Relaxed surfaces of Y2Rh2Si (C2/c)

Miller indices refer to the conventional cell with roughly a = 9.9 Å, b = 5.5 Å, c = 7.4 Å, beta = 102.8°. A slab's termination, or an adsorbate's site, needn't be the most stable one. Unless it was free, the lattice is the bulk crystal's, which may come from another functional.

A (11-1) slab (8 Rh, 4 Si and 8 Y atoms), relaxed in RPBE:
20
Lattice="5.6943 0 0 1.5899 8.3733 0 0 0 22.7049" pbc="T T F"
Y 3.518 2.278 7.825
Si 3.622 5.476 7.888
Rh 3.749 7.782 8.259
Y 6.513 6.697 8.479
Rh 5.126 4.127 9.216
Rh 2.178 4.129 9.277
Y 0.715 1.412 9.828
Rh 3.657 0.607 10.193
Y 3.766 6.329 10.79
Si 3.7 3.002 10.87
Si 6.621 7.683 11.835
Y 0.861 4.356 11.915
Rh 5.074 1.705 12.512
Y 2.323 0.899 12.877
Rh 2.449 6.556 13.428
Rh 5.196 6.558 13.489
Y 3.808 3.988 14.226
Rh 0.878 2.903 14.445
Si 1.005 5.209 14.817
Y 5.213 0.034 14.88

A (11-1) slab with H added as an adsorbate (1 H, 8 Rh, 4 Si and 8 Y atoms), relaxed in RPBE with the first 10 atoms held:
21
Lattice="5.6943 0 0 1.5899 8.3733 0 0 0 22.7049" pbc="T T F"
Y 3.518 2.278 6.575
Si 3.622 5.476 6.638
Rh 3.749 7.782 7.009
Y 6.513 6.697 7.229
Rh 2.178 4.129 8.027
Rh 5.126 4.127 7.966
Y 0.715 1.412 8.578
Rh 3.657 0.607 8.943
Y 3.766 6.329 9.54
Si 3.7 3.002 9.62
Si 6.616 7.713 10.579
Y 0.832 4.311 10.672
Rh 5.021 1.728 11.286
Y 2.306 0.912 11.721
Rh 2.426 6.541 12.116
Rh 5.17 6.573 12.176
Y 3.821 4.017 12.995
Rh 0.925 2.838 13.316
Si 6.659 5.185 13.513
Y 6.87 8.35 13.66
H 1.479 1.266 13.951

A (11-1) slab with OH added as an adsorbate (1 H, 1 O, 8 Rh, 4 Si and 8 Y atoms), relaxed in RPBE with the first 10 atoms held:
22
Lattice="5.6943 0 0 1.5899 8.3733 0 0 0 22.7049" pbc="T T F"
Y 3.518 2.278 6.575
Si 3.622 5.476 6.638
Rh 3.749 7.782 7.009
Y 6.513 6.697 7.229
Rh 2.178 4.129 8.027
Rh 5.126 4.127 7.966
Y 0.715 1.412 8.578
Rh 3.657 0.607 8.943
Y 3.766 6.329 9.54
Si 3.7 3.002 9.62
Si 6.642 7.702 10.583
Y 0.891 4.404 10.675
Rh 5.158 1.733 11.134
Y 2.35 0.922 11.723
Rh 2.463 6.594 12.17
Rh 5.194 6.587 12.2
Rh 0.762 3.012 13.142
Y 3.791 3.925 13.077
Y 5.084 0.149 13.632
Si 6.691 5.308 13.58
O 3.396 1.651 13.937
H 2.56 1.627 14.453
